Relaxed surfaces of La4Si4O13 (P-1)

Miller indices refer to the conventional cell with roughly a = 6.9 Å, b = 6.9 Å, c = 12.3 Å, alpha = 83.0°, beta = 88.3°, gamma = 88.7°. A slab's termination, or an adsorbate's site, needn't be the most stable one. Unless it was free, the lattice is the bulk crystal's, which may come from another functional.

A (001) slab (8 La, 26 O and 8 Si atoms), relaxed in r2SCAN with the first 17 atoms held:
42
Lattice="6.8316 0 0 -0.0467 6.8737 0 0 0 26.4634" pbc="T T F"
Si 1.909 1.501 11.1
Si 4.697 5.714 11.067
La 5.248 2.525 11.734
O 5.29 0.135 11.888
O 1.139 2.735 11.858
La 1.222 5.153 12.042
O 3.849 4.809 12.159
O 2.172 0.466 12.356
O 6.285 3.334 13.765
O 4.09 1.979 14.175
O 2.024 4.691 14.285
La 4.294 6.226 14.279
O 6.72 6.293 14.297
La 1.593 2.15 14.4
Si 5.204 2.93 14.903
Si 1.107 5.717 15.167
O 2.15 0.06 15.596
O 3.242 6.736 8.045
O 1.333 2.327 8.082
La 3.701 2.033 8.208
O 4.342 4.351 8.255
O -0.017 6.772 8.379
La 0.004 4.493 8.513
Si 0.492 1.278 9.061
Si 3.468 5.507 9.058
O 5.963 2.19 9.374
O 2.036 4.931 9.641
O 3.318 2.012 10.474
O 6.044 4.757 10.756
O 4.596 4.231 15.603
O 6.084 2.053 16.003
O 0.609 4.929 16.503
O 2.064 2.746 16.815
O 4.702 6.755 16.844
Si 5.683 1.128 17.37
Si 1.524 4.061 17.634
La 2.501 0.658 17.892
La 5.168 4.453 17.868
O 0.187 0.587 18.062
O 4.642 2.058 18.216
O 2.738 5.024 18.152
O 0.378 3.763 18.711

A (100) slab (16 La, 52 O and 16 Si atoms), relaxed in r2SCAN:
84
Lattice="6.8316 0 0 -1.5208 12.2326 0 0 0 29.154" pbc="T T F"
O 0.378 9.686 7.352
O 2.389 11.568 8.069
Si 1.018 10.766 8.341
O 4.695 8.124 8.571
La 0.299 7.798 8.722
O 2.427 6.551 8.817
O -0.281 11.664 8.925
O 4.149 3.93 9.014
La 1.762 4.234 9.047
O -0.336 5.361 8.985
O 2.164 1.942 9.072
La 4.002 10.388 9.248
Si 3.815 7.101 9.526
O 1.485 9.814 9.627
Si 1.186 0.858 9.78
Si 5.096 5.034 9.789
O 6.466 1.275 9.872
La 4.299 1.937 10.429
O 3.404 8.121 10.745
O 0.034 7.916 11.077
O 3.019 11.66 11.143
O 1.917 0.607 11.23
O 5.434 4.223 11.191
O 2.106 3.962 11.337
O 5.268 10.421 11.58
La 0.896 10.316 11.87
Si 4.092 11.256 12.297
Si 0.573 7.107 12.373
Si 1.893 5.115 12.493
La 4.001 8.046 12.945
O 3.33 5.714 12.987
O 6.15 0.388 13.053
O 4.085 2.077 13.063
La 1.606 1.796 13.296
O -0.749 6.786 13.326
O 1.436 8.197 13.268
O 3.271 10.351 13.369
La 5.279 4.489 13.555
O 1.166 4.286 13.715
O 0.634 11.754 13.877
Si 5.188 1.345 14.028
O 6.25 2.467 14.507
O -0.986 9.805 14.647
Si 0.076 10.927 15.126
O 4.63 0.518 15.276
O 4.098 7.986 15.439
La -0.015 7.783 15.599
O 1.993 1.921 15.785
O 6.013 5.486 15.828
O 3.828 4.075 15.886
La 3.658 10.476 15.858
O 1.179 10.195 16.091
O -0.886 11.883 16.101
La 1.264 4.226 16.209
O 1.934 6.557 16.167
Si 3.372 7.157 16.661
Si 4.691 5.165 16.781
Si 1.172 1.015 16.857
La 4.368 1.956 17.284
O -0.004 1.851 17.574
O 3.158 8.309 17.816
O 3.347 11.665 17.924
O 2.245 0.612 18.011
O -0.17 8.049 17.963
O 5.23 4.356 18.076
O 1.861 4.151 18.409
La 0.965 10.335 18.725
O -1.202 10.997 19.282
Si 0.169 7.238 19.365
Si 4.079 11.414 19.374
O 3.779 2.458 19.527
Si 1.449 5.171 19.628
La 1.262 1.884 19.906
La 3.502 8.037 20.107
O 1.115 8.342 20.14
O 3.101 10.329 20.082
O 5.545 0.608 20.229
O 5.6 6.91 20.169
O 2.837 5.721 20.337
La 4.966 4.474 20.432
O 0.569 4.147 20.583
Si 4.246 1.506 20.813
O 2.875 0.704 21.085
O 4.886 2.586 21.802
